Relaxed structures from a DFT study of F on O's site in amorphous In-Ga oxide (In:Ga = 1:5)

They can include metastable forms and reference structures, such as a clean host or a free molecule. Learned potentials proposed many of the starting structures, and made any amorphous part.

A periodic cell (FGa60In12O107, charge +1), relaxed in r2SCAN:
180
Lattice="12.9771 0 0 0 12.9771 0 0 0 12.9771" pbc="T T T"
O 6.451 3.235 0.065
O 11.247 5.297 0.146
Ga 2.649 8.236 0.121
Ga 8.302 9.344 0.133
O 12.298 10.139 0.088
O 4.153 4.412 0.167
Ga 11.425 7.213 0.209
Ga 12.886 4.191 0.396
In 10.758 11.522 0.406
F 11.878 2.592 0.67
O 1.545 3.205 0.671
O 8.377 5.685 0.734
Ga 5.016 5.957 0.668
O 2.107 12.772 0.684
O 9.398 2.771 0.88
O 3.341 6.742 0.937
O 9.976 8.061 0.948
O 5.01 12.221 0.866
Ga 2.493 4.956 1.044
Ga 9.8 4.556 1.089
O 4 1.695 1.173
In 7.33 12.088 1.153
O 7.46 8.169 1.372
O 12.648 7.736 1.544
O 1.935 9.35 1.489
O 8.983 10.601 1.504
Ga 5.591 2.534 1.558
O 7.015 1.223 1.665
O 4.745 9.501 1.652
Ga 0.009 9.622 1.79
Ga 2.472 2.367 1.984
Ga 8.899 6.996 2.034
O 10.76 12.853 2.028
Ga 10.525 1.73 2.06
O 12.894 4.811 2.216
O 5.66 6.38 2.324
Ga 5.933 8.278 2.327
O 0.291 11.49 2.378
Ga 1.79 12.469 2.45
O 3.11 4.02 2.625
Ga 3.244 9.743 2.694
Ga 4.871 12.363 2.715
O 9.769 5.344 2.809
O 6.28 3.566 2.926
Ga 0.086 6.559 2.87
O 11.343 10.097 2.994
O 6.517 11.536 3.004
Ga 9.543 9.724 3.083
O 3.249 11.537 3.163
O 1.83 1.173 3.293
O 1.911 6.301 3.272
O 11.808 2.079 3.39
Ga 11.742 11.919 3.433
O 9.242 2.05 3.54
O 9.074 7.994 3.627
O 5.061 0.871 3.736
Ga 5.899 5.163 3.732
In 7.198 1.867 3.865
O 0.708 8.594 3.997
In 12.453 3.942 4.058
O 6.269 8.614 4.078
O 3.579 8.696 4.173
Ga 2.68 4.857 4.26
O 12.188 6.061 4.444
O 7.397 5.903 4.592
Ga 2.154 7.607 4.561
O 8.857 10.637 4.573
Ga 7.215 11.5 4.704
Ga 10.529 1.676 4.842
In 9.283 4.888 4.805
O 4.438 5.182 4.829
O 1.409 3.608 4.859
Ga 7.67 7.728 4.869
O 10.912 12.819 4.868
O 12.959 11.415 5.009
Ga 1.567 1.771 5.103
O 7.549 0.281 5.203
Ga 12.939 9.631 5.274
Ga 4.981 9.14 5.42
Ga 4.806 1.115 5.54
O 5.902 2.577 5.52
O 10.903 3.514 5.454
O 5.884 10.756 5.704
O 2.334 6.32 5.861
Ga 11.681 6.827 6.018
O 11.414 8.711 5.956
O 0.116 1.275 6.114
O 3.034 1.327 6.084
O 8.418 3.528 6.103
Ga 12.157 12.524 6.245
O 8.138 8.504 6.425
O 10.127 5.966 6.52
O 5.475 7.731 6.556
O 3.661 10.011 6.562
In 9.372 10.107 6.561
O 9.953 1.369 6.73
In 4.38 6.01 6.796
Ga 8.254 0.629 6.888
Ga 6.804 3.265 6.94
O 0.878 9.58 6.922
O 5.046 0.078 7.034
Ga 10.106 3.18 7.215
Ga 4.769 11.286 7.316
O 12.836 6.657 7.42
O 11.029 10.949 7.404
O 8.31 11.851 7.386
O 5.843 4.654 7.674
Ga 1.573 6.105 7.736
Ga 2.503 9.296 7.737
O 3.025 4.835 7.94
Ga 3.304 0.87 7.965
O 7.33 1.794 8.023
In 12.135 9.164 8.029
Ga 0.044 1.615 8.083
In 6.867 8.357 8.133
O 12.455 12.808 8.058
O 11.836 3.084 8.167
O 2.688 7.513 8.197
Ga 9.803 6.042 8.392
O 5.849 10.308 8.478
O 1.817 1.923 8.592
O 9.187 4.046 8.616
O 8.131 6.704 8.618
O 3.271 12.113 8.642
O 4.528 2.059 8.695
Ga 7.394 11.182 8.833
O 10.722 7.792 8.851
O 8.492 9.703 8.959
Ga 3.952 3.752 9.096
Ga 11.237 11.877 9.065
In 6.738 5.444 9.426
O 5.662 7.279 9.501
O 2.865 9.59 9.537
O 0.33 8.547 9.621
O 11.127 5.446 9.692
O 0.959 6.06 9.724
In 6.231 1.399 9.831
Ga 11.892 3.786 9.906
Ga 12.223 6.935 9.878
O 11.548 10.335 10.017
O 12.799 1.437 10.076
Ga 2.088 7.889 10.075
O 7.23 12.45 10.133
O 10.18 12.964 10.146
O 5.457 4.015 10.249
Ga 2.821 11.28 10.253
Ga 8.961 3.478 10.384
In 9.84 8.978 10.431
Ga 1.528 2.253 10.503
O 2.893 3.631 10.678
O 8.187 5.062 10.944
O 3.204 6.595 10.933
O 7.898 2.123 11.016
O 10.609 2.865 10.96
Ga 11.339 1.164 11.113
O 0.351 3.759 11.075
Ga 1.828 5.152 11.105
Ga 4.818 7.489 11.071
O 1.097 11.247 11.062
Ga 8.723 12.311 11.181
Ga 0.006 9.648 11.311
O 2.198 0.833 11.436
O 11.583 7.863 11.467
O 4.955 1.462 11.559
O 8.362 8.111 11.65
O 3.978 11.632 11.65
O 1.403 8.442 11.816
O 9.426 10.676 11.838
Ga 4.929 3.305 11.874
Ga 7.86 6.417 12.139
O 4.223 8.876 12.142
O 5.982 6.532 12.209
Ga 0.908 12.689 12.216
O 12.038 0.024 12.383
Ga 3.785 0.345 12.614
O 8.646 0.195 12.803
O 1.172 5.57 12.809
Ga 4.972 10.493 12.826
O 6.827 10.526 12.756
Ga 7.9 2.01 12.971

A periodic cell (FGa60In12O107, charge +1), relaxed in HSE06:
180
Lattice="12.9771 0 0 0 12.9771 0 0 0 12.9771" pbc="T T T"
O 6.444 3.224 0.05
Ga 2.641 8.237 0.123
O 12.286 10.149 0.08
O 4.163 4.405 0.16
O 11.242 5.299 0.219
Ga 11.417 7.214 0.248
Ga 8.287 9.35 0.152
In 10.758 11.533 0.388
Ga 12.868 4.22 0.51
F 11.865 2.626 0.684
O 1.514 3.194 0.682
O 8.375 5.697 0.739
Ga 4.994 5.961 0.67
O 2.092 12.807 0.677
O 9.388 2.773 0.884
O 3.304 6.716 0.916
O 5.004 12.218 0.862
Ga 2.491 4.922 0.991
O 9.979 8.062 0.998
Ga 9.772 4.556 1.118
In 7.322 12.089 1.143
O 4 1.7 1.157
O 7.457 8.174 1.396
Ga 5.59 2.537 1.54
O 1.929 9.339 1.506
O 8.977 10.608 1.501
O 12.654 7.743 1.567
O 7 1.219 1.66
O 4.734 9.488 1.658
Ga 0.002 9.632 1.764
Ga 2.47 2.355 1.968
O 10.774 12.852 2.007
Ga 10.507 1.723 2.059
Ga 8.889 6.996 2.054
O 12.938 4.849 2.275
O 5.636 6.384 2.323
Ga 5.927 8.278 2.338
O 0.297 11.482 2.379
Ga 1.787 12.472 2.433
O 3.098 4.016 2.592
Ga 3.24 9.744 2.701
Ga 4.869 12.361 2.705
O 9.723 5.338 2.834
O 6.268 3.556 2.92
Ga 0.117 6.608 2.927
O 11.337 10.099 2.974
O 6.514 11.538 2.99
Ga 9.541 9.719 3.07
O 3.245 11.541 3.139
O 1.831 1.173 3.284
O 1.938 6.316 3.315
O 11.774 2.121 3.38
Ga 11.739 11.906 3.413
O 9.215 2.001 3.526
O 9.056 8.004 3.64
O 5.06 0.861 3.729
Ga 5.904 5.16 3.718
In 7.182 1.842 3.841
In 12.451 3.951 4.083
O 0.701 8.538 4.054
O 6.247 8.6 4.091
Ga 2.691 4.844 4.222
O 3.567 8.726 4.196
O 12.178 6.054 4.455
O 7.386 5.912 4.594
Ga 2.182 7.606 4.606
O 8.853 10.638 4.564
Ga 7.202 11.485 4.691
Ga 10.503 1.685 4.824
O 1.418 3.613 4.842
In 9.277 4.917 4.836
O 4.439 5.157 4.813
O 10.951 12.839 4.843
Ga 7.658 7.737 4.878
O 12.95 11.385 4.996
Ga 1.602 1.783 5.091
O 7.523 0.264 5.197
Ga 12.941 9.612 5.301
O 10.885 3.515 5.447
Ga 4.973 9.133 5.444
Ga 4.824 1.111 5.528
O 5.929 2.561 5.508
O 5.87 10.752 5.694
O 2.374 6.337 5.904
Ga 11.693 6.825 6.024
O 11.416 8.698 5.96
O 0.171 1.262 6.106
O 3.065 1.352 6.071
O 8.42 3.563 6.122
Ga 12.208 12.553 6.192
O 8.114 8.531 6.429
O 10.138 5.976 6.526
In 9.363 10.112 6.542
O 5.462 7.719 6.577
O 3.657 10.008 6.585
O 9.916 1.368 6.689
In 4.396 5.979 6.771
Ga 8.235 0.608 6.876
Ga 6.81 3.255 6.936
O 5.035 0.07 7.018
O 0.864 9.596 6.95
Ga 10.092 3.162 7.205
Ga 4.769 11.282 7.319
O 12.857 6.676 7.41
O 8.309 11.835 7.391
O 10.996 10.867 7.455
O 5.837 4.632 7.68
Ga 1.593 6.139 7.751
Ga 2.489 9.319 7.763
Ga 3.337 0.868 7.949
O 7.327 1.781 8.01
O 3.049 4.865 7.972
In 12.123 9.125 8.034
O 12.4 12.793 8.006
Ga 0.054 1.576 8.082
O 11.83 3.029 8.134
In 6.867 8.354 8.146
O 2.672 7.549 8.236
Ga 9.809 6.046 8.392
O 5.854 10.308 8.467
O 1.834 1.897 8.558
O 9.215 4.038 8.623
O 8.12 6.678 8.563
O 3.282 12.12 8.643
O 4.549 2.055 8.698
Ga 7.396 11.172 8.844
O 10.712 7.789 8.887
O 8.459 9.684 9.014
Ga 4.001 3.76 9.082
Ga 11.223 11.851 9.053
In 6.751 5.445 9.418
O 5.702 7.28 9.538
O 2.834 9.613 9.56
O 11.148 5.444 9.664
O 0.959 6.112 9.737
O 0.298 8.568 9.651
In 6.257 1.413 9.836
Ga 11.903 3.786 9.834
Ga 12.21 6.946 9.931
O 12.837 1.347 10.051
Ga 2.065 7.899 10.093
O 11.539 10.351 10.066
O 7.242 12.461 10.123
O 10.184 12.956 10.137
O 5.501 4.007 10.242
Ga 2.822 11.302 10.257
Ga 1.568 2.238 10.441
Ga 8.992 3.497 10.393
In 9.844 8.994 10.457
O 2.958 3.625 10.678
O 10.651 2.865 10.924
O 0.431 3.729 10.867
O 8.209 5.09 10.932
O 3.193 6.607 10.946
O 7.923 2.144 11.012
Ga 11.36 1.158 11.069
Ga 1.827 5.124 11.059
Ga 4.809 7.483 11.08
O 1.104 11.279 11.07
Ga 8.728 12.326 11.176
Ga 0.017 9.693 11.306
O 2.219 0.849 11.429
O 4.973 1.459 11.548
O 11.548 7.831 11.499
O 8.385 8.115 11.687
O 3.977 11.633 11.656
Ga 4.915 3.303 11.849
O 1.39 8.464 11.83
O 9.417 10.7 11.851
Ga 7.854 6.423 12.145
O 5.977 6.542 12.229
O 4.217 8.872 12.155
Ga 0.905 12.734 12.2
O 12.036 0.048 12.379
Ga 3.792 0.35 12.602
O 8.611 0.203 12.797
O 1.147 5.506 12.764
Ga 4.964 10.491 12.828
O 6.815 10.522 12.771
Ga 7.894 2.014 12.964

A periodic cell (FGa60In12O107, charge -1), relaxed in r2SCAN:
180
Lattice="12.9771 0 0 0 12.9771 0 0 0 12.9771" pbc="T T T"
Ga 8.228 9.352 0.133
F 12.055 2.572 0.186
O 4.108 4.378 0.187
Ga 2.645 8.27 0.178
O 12.433 10.23 0.2
O 11.227 5.305 0.285
Ga 11.387 7.202 0.323
O 9.395 2.908 0.446
In 10.73 11.426 0.393
Ga 12.852 4.266 0.459
O 2.197 12.386 0.643
O 1.523 3.22 0.734
Ga 4.973 5.922 0.682
O 8.322 5.698 0.806
O 3.278 6.705 0.895
O 5.019 12.24 0.865
Ga 2.425 4.958 1.008
O 9.965 8.102 1.058
O 3.94 1.665 1.213
Ga 9.717 4.476 1.173
In 7.275 12.122 1.156
O 7.43 8.206 1.424
Ga 5.542 2.551 1.492
O 8.918 10.625 1.506
Ga 12.406 1.112 1.585
O 12.661 7.78 1.577
O 1.926 9.315 1.569
O 6.974 1.27 1.689
O 4.687 9.536 1.672
Ga 0.031 9.652 1.92
O 10.998 12.775 1.948
Ga 2.489 2.449 2.077
Ga 8.875 6.983 2.077
O 0.154 4.926 2.215
O 5.583 6.416 2.332
Ga 5.88 8.308 2.342
Ga 1.548 12.659 2.362
O 3.075 4.133 2.651
Ga 3.194 9.911 2.728
Ga 4.797 12.429 2.714
O 11.787 2.451 2.831
O 9.808 5.403 2.824
O 6.086 3.595 2.897
Ga 0.166 6.662 2.907
O 11.274 10.047 2.93
O 0.415 11.31 2.922
Ga 9.483 9.663 3.013
O 6.46 11.585 3.014
O 3.166 11.691 3.147
O 1.957 1.286 3.437
O 1.967 6.475 3.351
O 8.884 2.8 3.533
Ga 11.607 11.845 3.486
Ga 5.83 5.185 3.726
O 9.016 7.981 3.674
O 5.052 0.908 3.77
In 7.072 1.9 3.838
Ga 10.418 1.968 3.967
In 12.501 4.027 4.021
O 6.236 8.569 4.105
O 0.635 8.682 4.103
O 3.545 8.824 4.199
Ga 2.66 4.974 4.282
O 12.225 6.093 4.418
O 10.841 0.306 4.514
O 8.88 10.691 4.493
O 7.353 5.846 4.616
In 9.175 4.678 4.719
Ga 2.13 7.757 4.663
Ga 7.217 11.534 4.694
O 1.399 3.717 4.928
O 4.414 5.222 4.875
Ga 7.633 7.675 4.921
O 7.645 0.319 5.143
Ga 1.581 1.871 5.189
O 10.926 3.342 5.28
Ga 12.79 9.736 5.322
O 11.954 11.337 5.335
Ga 4.977 9.161 5.427
Ga 4.769 1.185 5.55
O 5.903 2.621 5.549
O 5.862 10.788 5.668
O 2.337 6.402 5.905
O 11.309 8.66 5.945
Ga 11.601 6.784 5.97
Ga 11.628 0.066 6.203
O 0.152 1.263 6.153
O 3.054 1.474 6.166
O 8.489 3.419 6.24
O 8.13 8.557 6.418
In 9.512 10.075 6.398
O 10.149 5.811 6.495
O 5.481 7.743 6.574
O 3.645 10.026 6.574
In 4.383 6.031 6.832
Ga 8.308 0.559 6.873
O 0.833 9.653 6.903
O 5.015 0.086 6.994
O 10.073 1.119 6.953
Ga 6.834 3.199 7
Ga 10.181 3.008 7.144
O 12.829 6.766 7.338
Ga 4.782 11.292 7.299
O 8.288 11.737 7.279
O 5.804 4.583 7.713
Ga 1.547 6.156 7.738
Ga 2.461 9.348 7.741
O 10.771 10.528 7.913
Ga 3.361 0.862 7.98
O 7.325 1.68 8.003
O 3.019 4.871 7.975
In 12.141 8.95 8
O 12.25 12.721 7.971
Ga 0.069 1.439 8.148
O 11.916 2.981 8.069
O 2.647 7.564 8.202
In 6.899 8.34 8.153
Ga 9.815 5.92 8.378
O 5.839 10.31 8.44
O 8.117 6.591 8.454
O 1.844 1.816 8.614
O 9.303 3.958 8.629
O 3.303 12.105 8.647
O 4.577 2.056 8.706
Ga 7.419 11.136 8.795
O 10.691 7.704 8.956
Ga 4.05 3.778 9.052
O 8.319 9.603 9.188
Ga 11.268 11.764 9.193
In 6.776 5.423 9.437
O 5.695 7.254 9.526
O 2.845 9.591 9.541
O 11.186 5.396 9.674
O 0.945 6.111 9.695
O 0.279 8.56 9.681
Ga 11.924 3.735 9.764
In 6.258 1.361 9.854
Ga 12.181 6.92 10.027
O 12.86 1.234 10.091
Ga 2.06 7.898 10.089
O 7.251 12.424 10.079
O 10.198 12.911 10.239
O 5.489 4.037 10.267
Ga 2.86 11.271 10.253
Ga 9.021 3.463 10.425
O 11.551 10.394 10.4
Ga 1.579 2.186 10.477
In 9.855 8.994 10.47
O 2.998 3.588 10.677
O 10.691 2.817 10.831
O 0.476 3.701 10.765
O 8.26 5.094 10.927
O 3.197 6.574 10.883
O 7.893 2.128 10.962
Ga 1.848 5.097 10.998
O 1.134 11.268 11.017
Ga 11.373 1.143 11.136
Ga 4.808 7.454 11.082
Ga 8.694 12.305 11.197
Ga 0.043 9.691 11.39
O 2.193 0.877 11.586
O 4.926 1.427 11.55
O 11.566 7.818 11.581
O 4.041 11.619 11.612
O 8.396 8.065 11.72
Ga 4.825 3.284 11.825
O 1.424 8.463 11.842
O 9.347 10.656 11.895
Ga 7.854 6.378 12.181
O 5.963 6.505 12.236
O 4.217 8.845 12.164
Ga 0.943 12.627 12.253
O 12.071 0.041 12.467
Ga 3.785 0.301 12.641
O 1.127 5.503 12.675
O 8.517 0.199 12.788
Ga 4.943 10.483 12.842
O 6.778 10.519 12.763
Ga 7.895 2.058 12.945
O 6.376 3.22 12.975

A periodic cell (FGa60In12O107, charge -1), relaxed in HSE06:
180
Lattice="12.9771 0 0 0 12.9771 0 0 0 12.9771" pbc="T T T"
O 6.371 3.195 0.004
F 12.05 2.595 0.215
O 4.118 4.385 0.167
Ga 2.642 8.266 0.169
Ga 8.235 9.358 0.151
O 12.414 10.218 0.184
O 11.229 5.319 0.308
Ga 11.383 7.213 0.329
In 10.741 11.43 0.4
O 9.374 2.927 0.454
Ga 12.85 4.279 0.489
O 2.201 12.411 0.629
O 1.518 3.223 0.749
Ga 4.967 5.929 0.676
O 8.331 5.724 0.787
O 3.271 6.699 0.885
O 5.024 12.241 0.866
Ga 2.441 4.941 0.98
O 9.963 8.108 1.064
O 3.944 1.673 1.203
Ga 9.707 4.497 1.165
In 7.275 12.12 1.159
O 7.431 8.215 1.437
Ga 5.552 2.529 1.501
O 8.923 10.634 1.514
Ga 12.415 1.125 1.608
O 12.652 7.781 1.593
O 1.929 9.301 1.567
O 6.979 1.258 1.705
O 4.689 9.53 1.679
Ga 0.032 9.652 1.897
O 11.015 12.773 1.942
Ga 2.494 2.445 2.075
Ga 8.872 6.993 2.076
O 0.137 4.931 2.237
O 5.583 6.412 2.323
Ga 5.88 8.306 2.349
Ga 1.559 12.655 2.349
O 3.079 4.132 2.632
Ga 3.192 9.898 2.727
Ga 4.804 12.415 2.714
O 9.765 5.4 2.827
O 11.796 2.447 2.866
O 6.085 3.578 2.902
Ga 0.163 6.667 2.921
O 11.274 10.057 2.929
O 0.424 11.299 2.873
Ga 9.487 9.676 3.026
O 6.467 11.581 3.014
O 3.171 11.679 3.128
O 1.971 1.281 3.433
O 1.962 6.47 3.366
Ga 11.636 11.844 3.475
O 8.882 2.779 3.572
Ga 5.837 5.178 3.71
O 9.009 7.993 3.671
O 5.056 0.891 3.772
In 7.074 1.883 3.84
Ga 10.425 1.962 3.992
In 12.5 4.031 4.036
O 6.218 8.539 4.117
O 0.64 8.668 4.136
O 3.537 8.831 4.21
Ga 2.663 4.964 4.26
O 12.216 6.091 4.424
O 10.842 0.292 4.512
O 8.872 10.672 4.522
O 7.352 5.841 4.609
In 9.168 4.667 4.721
Ga 2.137 7.749 4.673
Ga 7.212 11.523 4.697
O 1.405 3.71 4.907
O 4.415 5.204 4.854
Ga 7.634 7.668 4.912
O 7.635 0.305 5.148
Ga 1.591 1.866 5.181
O 10.924 3.352 5.285
Ga 12.799 9.734 5.343
O 12.047 11.367 5.304
Ga 4.97 9.146 5.443
Ga 4.771 1.178 5.546
O 5.916 2.6 5.548
O 5.86 10.771 5.668
O 2.362 6.405 5.916
Ga 11.603 6.791 5.974
O 11.31 8.667 5.954
O 0.161 1.267 6.147
Ga 11.65 0.06 6.188
O 3.062 1.48 6.162
O 8.493 3.439 6.256
O 8.109 8.537 6.421
In 9.476 10.049 6.428
O 10.148 5.825 6.493
O 5.456 7.731 6.597
O 3.643 10.022 6.588
In 4.399 5.995 6.803
Ga 8.31 0.547 6.871
O 10.067 1.12 6.932
O 0.822 9.661 6.93
O 4.999 0.074 6.984
Ga 6.839 3.187 6.998
Ga 10.177 3 7.144
O 12.838 6.77 7.33
Ga 4.784 11.283 7.3
O 8.287 11.731 7.293
O 5.82 4.577 7.707
Ga 1.559 6.174 7.738
Ga 2.451 9.361 7.755
O 10.786 10.539 7.874
Ga 3.369 0.86 7.977
O 7.322 1.667 7.998
O 3.038 4.888 7.983
In 12.134 8.949 8.007
O 12.235 12.734 7.964
Ga 0.069 1.442 8.139
O 11.909 2.973 8.066
O 2.624 7.586 8.221
In 6.894 8.33 8.159
Ga 9.81 5.918 8.37
O 5.849 10.304 8.435
O 8.114 6.586 8.461
O 1.846 1.805 8.605
O 9.315 3.955 8.632
O 4.583 2.054 8.711
O 3.312 12.11 8.657
Ga 7.42 11.127 8.804
O 10.688 7.711 8.96
Ga 4.045 3.774 9.057
O 8.33 9.598 9.178
Ga 11.254 11.764 9.172
In 6.767 5.426 9.431
O 5.717 7.261 9.551
O 2.827 9.605 9.552
O 11.186 5.4 9.658
O 0.938 6.124 9.698
O 0.263 8.564 9.69
Ga 11.913 3.737 9.752
In 6.266 1.355 9.852
Ga 12.172 6.923 10.029
O 12.862 1.236 10.078
Ga 2.045 7.905 10.092
O 7.26 12.422 10.079
O 10.197 12.905 10.234
O 5.478 4.054 10.266
Ga 2.86 11.28 10.259
Ga 9.021 3.472 10.423
O 11.542 10.391 10.373
Ga 1.579 2.19 10.459
In 9.855 8.993 10.477
O 2.989 3.595 10.665
O 0.478 3.701 10.724
O 10.689 2.813 10.825
O 8.243 5.099 10.919
O 3.186 6.59 10.887
O 7.883 2.146 10.954
Ga 1.836 5.098 10.984
O 1.134 11.283 11.024
Ga 11.376 1.138 11.114
Ga 4.8 7.457 11.086
Ga 8.698 12.305 11.202
Ga 0.044 9.711 11.375
O 4.926 1.429 11.536
O 2.194 0.89 11.574
O 11.544 7.804 11.58
O 4.041 11.619 11.62
O 8.403 8.082 11.73
Ga 4.838 3.281 11.821
O 1.415 8.474 11.842
O 9.36 10.67 11.906
Ga 7.848 6.393 12.166
O 5.961 6.522 12.242
O 4.216 8.85 12.171
Ga 0.943 12.652 12.245
O 12.071 0.047 12.45
Ga 3.787 0.304 12.635
O 1.127 5.483 12.669
O 8.486 0.206 12.78
Ga 4.948 10.485 12.846
O 6.783 10.521 12.778
Ga 7.896 2.06 12.938

A periodic cell (Ga60In12O108), relaxed in r2SCAN:
180
Lattice="12.9771 0 0 0 12.9771 0 0 0 12.9771" pbc="T T T"
Ga 7.955 2.019 0.055
O 6.497 3.238 0.07
O 11.266 5.284 0.123
Ga 2.657 8.208 0.11
Ga 8.333 9.336 0.132
O 12.373 10.028 0.137
O 12.015 2.329 0.187
O 4.199 4.358 0.211
Ga 11.454 7.197 0.159
Ga 12.885 4.039 0.273
In 10.831 11.396 0.42
O 1.61 3.154 0.642
Ga 5.018 5.941 0.674
O 2.158 12.695 0.692
O 8.401 5.67 0.757
O 9.48 2.752 0.934
O 3.329 6.692 0.895
O 10.003 8.055 0.897
O 5.04 12.204 0.88
Ga 2.49 4.902 1.014
Ga 9.845 4.553 1.121
O 4.014 1.65 1.217
In 7.353 12.086 1.162
O 7.497 8.152 1.372
Ga 5.581 2.558 1.527
O 12.653 7.679 1.544
O 1.976 9.315 1.484
O 9.001 10.597 1.522
Ga 11.007 1.7 1.605
O 7.011 1.239 1.708
O 4.783 9.492 1.665
Ga 0.062 9.557 1.885
Ga 2.487 2.349 2.008
Ga 8.963 7.002 2.034
O 10.856 12.852 1.953
O 12.864 4.649 2.168
O 5.637 6.397 2.325
Ga 5.978 8.273 2.334
O 0.335 11.449 2.442
Ga 1.822 12.44 2.46
O 3.076 4.02 2.638
Ga 3.272 9.716 2.699
Ga 4.893 12.351 2.728
O 9.854 5.401 2.805
Ga 0.051 6.395 2.756
O 6.154 3.578 2.935
O 11.334 10.121 2.982
O 6.545 11.539 3.021
Ga 9.54 9.751 3.124
O 1.87 6.298 3.218
O 3.28 11.509 3.181
O 1.802 1.155 3.301
O 11.645 2.176 3.261
Ga 11.75 11.94 3.431
O 9.101 8.012 3.625
Ga 5.857 5.188 3.734
O 5.032 0.841 3.785
O 8.986 2.593 3.84
In 7.083 1.875 3.873
O 0.759 8.777 3.948
In 12.437 3.93 4.1
O 6.305 8.581 4.092
O 3.592 8.64 4.163
Ga 2.649 4.876 4.264
O 12.275 6.071 4.433
O 7.402 5.871 4.546
Ga 2.086 7.619 4.494
O 8.877 10.656 4.618
Ga 10.383 1.759 4.711
In 9.192 4.66 4.693
Ga 7.227 11.505 4.733
O 4.408 5.205 4.843
O 10.852 12.935 4.776
O 1.404 3.589 4.86
Ga 7.722 7.679 4.872
Ga 1.556 1.751 5.132
O 12.825 11.479 5.066
O 7.567 0.293 5.188
Ga 12.94 9.694 5.287
Ga 4.995 9.106 5.408
O 10.927 3.485 5.487
Ga 4.784 1.103 5.583
O 5.866 2.578 5.577
O 5.884 10.736 5.699
O 2.274 6.321 5.8
Ga 11.66 6.834 5.993
O 11.44 8.741 5.967
O 0.091 1.301 6.126
O 3.016 1.293 6.116
O 8.4 3.669 6.324
Ga 11.998 12.635 6.263
O 8.141 8.499 6.421
O 10.118 5.964 6.465
O 3.674 9.988 6.549
O 5.48 7.714 6.567
In 9.357 10.11 6.624
O 9.928 1.365 6.724
In 4.329 6.035 6.811
Ga 8.239 0.633 6.896
O 0.888 9.617 6.925
Ga 6.769 3.26 7.001
O 5.049 0.053 7.054
Ga 10.093 3.171 7.243
Ga 4.786 11.255 7.314
O 12.814 6.623 7.41
O 8.229 11.848 7.373
O 10.969 11.05 7.461
O 5.746 4.628 7.736
Ga 1.548 6.079 7.696
Ga 2.511 9.273 7.719
O 2.987 4.8 7.91
Ga 3.312 0.834 8.004
In 12.124 9.294 8.044
Ga 0.048 1.623 8.132
O 7.311 1.774 8.054
O 2.708 7.474 8.125
In 6.875 8.353 8.132
O 12.439 12.847 8.073
O 11.854 3.083 8.172
Ga 9.812 6.039 8.327
O 5.858 10.3 8.501
O 1.829 1.886 8.611
O 8.14 6.698 8.594
O 4.535 2.029 8.731
O 9.238 4.059 8.681
O 3.287 12.065 8.652
O 10.731 7.858 8.806
Ga 7.397 11.187 8.877
O 8.501 9.707 8.951
Ga 3.998 3.757 9.065
Ga 11.276 11.994 9.199
In 6.764 5.442 9.43
O 5.69 7.278 9.514
O 2.938 9.519 9.519
O 11.153 5.505 9.635
O 0.368 8.576 9.571
O 0.995 6.096 9.702
Ga 12.247 6.979 9.773
In 6.263 1.385 9.876
Ga 11.874 3.833 9.877
Ga 2.11 7.841 10.041
O 11.583 10.371 10.032
O 12.84 1.412 10.172
O 7.287 12.449 10.179
O 10.268 0.102 10.287
O 5.492 3.999 10.257
Ga 2.89 11.203 10.258
Ga 8.972 3.484 10.424
In 9.859 8.989 10.426
Ga 1.565 2.228 10.516
O 2.929 3.621 10.665
O 10.629 2.937 10.938
O 3.245 6.557 10.895
O 0.38 3.785 10.997
O 8.18 5.073 10.966
O 7.925 2.12 11.059
Ga 1.841 5.141 11.074
Ga 4.837 7.479 11.079
O 1.184 11.159 11.071
Ga 8.818 12.383 11.209
Ga 0.037 9.598 11.324
O 11.622 7.878 11.422
O 2.245 0.802 11.458
Ga 11.538 1.371 11.467
O 4.987 1.452 11.597
O 8.371 8.107 11.64
O 4.039 11.606 11.648
O 1.426 8.368 11.788
O 9.447 10.674 11.85
Ga 4.963 3.3 11.869
Ga 7.878 6.417 12.169
O 5.993 6.527 12.228
O 4.234 8.859 12.154
Ga 0.973 12.608 12.208
O 12.112 12.779 12.344
Ga 3.812 0.321 12.63
O 1.164 5.499 12.789
Ga 5.002 10.47 12.846
O 6.85 10.504 12.782
O 8.646 0.208 12.853
